Relaxed structures from a DFT study of the aqueous cleavage of the Ti-N bond of Ti(OOH)(OH)2-NHTi(OH)3 (a cluster model of titanium nitride in peroxide) by HF2⁻; 3 further explicit waters

They can include metastable forms and fragments. Learned potentials proposed many of the starting structures.

The reactants' complex (2 F, 14 H, 1 N, 10 O and 2 Ti atoms, charge -1, singlet), relaxed in B3LYP-D4 in a continuum of water:
29
pbc="F F F"
O 0.186 -1.41 2.286
O 1.052 -1.258 1.12
Ti -0.577 -2.104 0.507
O -2.04 -1.229 0.399
O -0.794 -3.909 0.772
N 0.162 -1.985 -1.459
Ti 0.591 -0.186 -2.344
O 2.134 0.35 -1.664
O -0.755 0.92 -1.989
O 0.68 -0.469 -4.146
F 0.722 2.71 1.607
F -2.94 0.737 1.322
O -0.653 0.893 2.788
O 2.519 1.039 0.802
O -0.892 2.974 -0.366
H -0.151 -0.422 2.506
H -0.533 -2.461 -2.05
H -1.656 -4.353 0.803
H 1.009 -2.566 -1.506
H 2.316 0.71 -0.727
H -0.797 1.699 -1.345
H 1.515 -0.691 -4.591
H -2.542 -0.171 0.863
H -0.097 1.608 2.351
H -1.524 0.934 2.331
H 1.873 1.746 1.09
H 2.076 0.208 1.085
H -0.642 3.779 -0.844
H -0.243 2.903 0.399

The products' complex (2 F, 14 H, 1 N, 10 O and 2 Ti atoms, charge -1, singlet), relaxed in B3LYP-D4 in a continuum of water:
29
pbc="F F F"
O -1.532 -1.383 -4.057
O -0.315 -1.899 -3.466
Ti 0.338 -0.822 -1.987
O 1.826 0.247 -0.897
O -0.926 -0.839 -0.845
N 1 1.794 2.712
Ti -0.128 2.566 1.079
O -0.868 4.197 1.557
O -1.398 1.291 0.757
O 1.004 2.664 -0.157
F 1.506 -2.244 -1.681
F 0.245 0.765 -2.954
O -0.325 -2.027 1.528
O -3.172 -1.877 -1.927
O 2.058 -0.744 1.598
H -2.221 -1.634 -3.388
H 1.553 1.187 -0.686
H 1.748 2.43 3.009
H -0.597 -1.655 0.65
H -0.534 5.049 1.235
H -1.256 0.536 0.128
H 0.424 1.604 3.539
H 2.022 -0.162 -0.012
H -0.284 -2.986 1.394
H 1.448 0.903 2.436
H -2.405 -1.531 -1.399
H -3.248 -2.812 -1.681
H 2.795 -1.308 1.874
H 1.243 -1.311 1.641

An intermediate (2 F, 14 H, 1 N, 10 O and 2 Ti atoms, charge -1, singlet), relaxed in B3LYP-D4 in a continuum of water:
29
pbc="F F F"
O -2.131 -1.909 -2.12
O -1.787 -2.215 -0.754
Ti -1.322 -0.819 0.483
O -0.629 1.025 1.239
O -1.405 -1.668 1.911
N 0.726 -1.003 -0.175
Ti 1.205 0.028 -1.852
O 1.654 1.633 -1.272
O 2.487 -0.854 -2.796
O -0.363 0.082 -2.757
F -2.893 0.17 0.078
F -0.202 2.997 -0.348
O 1.546 0.713 2.763
O -2.057 1.926 -1.891
O 0.857 -1.839 3.434
H -1.44 -1.263 -2.417
H -0.495 1.814 0.631
H 0.892 -2.003 -0.337
H 1.354 -0.725 0.586
H 0.927 2.268 -0.904
H 3.429 -0.618 -2.801
H -1.024 0.806 -2.507
H 0.177 0.975 1.824
H 1.572 1.257 3.564
H 1.381 -0.213 3.078
H -1.405 2.429 -1.338
H -2.525 1.364 -1.239
H 0.032 -1.854 2.885
H 1.438 -2.502 3.031

An intermediate (2 F, 14 H, 1 N, 10 O and 2 Ti atoms, charge -1, singlet), relaxed in B3LYP-D4 in a continuum of water:
29
pbc="F F F"
O -2.863 0.498 0.561
O -1.698 1.032 1.254
Ti -0.903 -0.649 1.858
O 2.159 2.787 0.21
O 0.276 -0.219 2.964
N 0.482 -0.489 0.105
Ti -0.088 0.072 -1.759
O -1.929 0.401 -1.966
O 1.149 0.862 -2.862
O -0.025 -1.618 -2.364
F -2.388 -1.049 2.961
F -0.83 -2.514 1.397
O -0.213 2.008 -0.745
O -0.853 -3.747 -0.963
O 2.468 1.273 2.453
H -2.582 0.507 -0.397
H 2.852 2.52 -0.414
H 0.967 -1.389 0.08
H 1.168 0.192 0.445
H -2.44 -0.292 -2.413
H -0.887 -3.326 -0.07
H 3.208 0.651 2.383
H 2.301 2.217 1.011
H 0.666 2.34 -0.408
H -0.774 1.856 0.06
H -1.767 -4.004 -1.157
H 1.22 1.825 -2.958
H 1.674 0.709 2.654
H -0.35 -2.451 -1.919
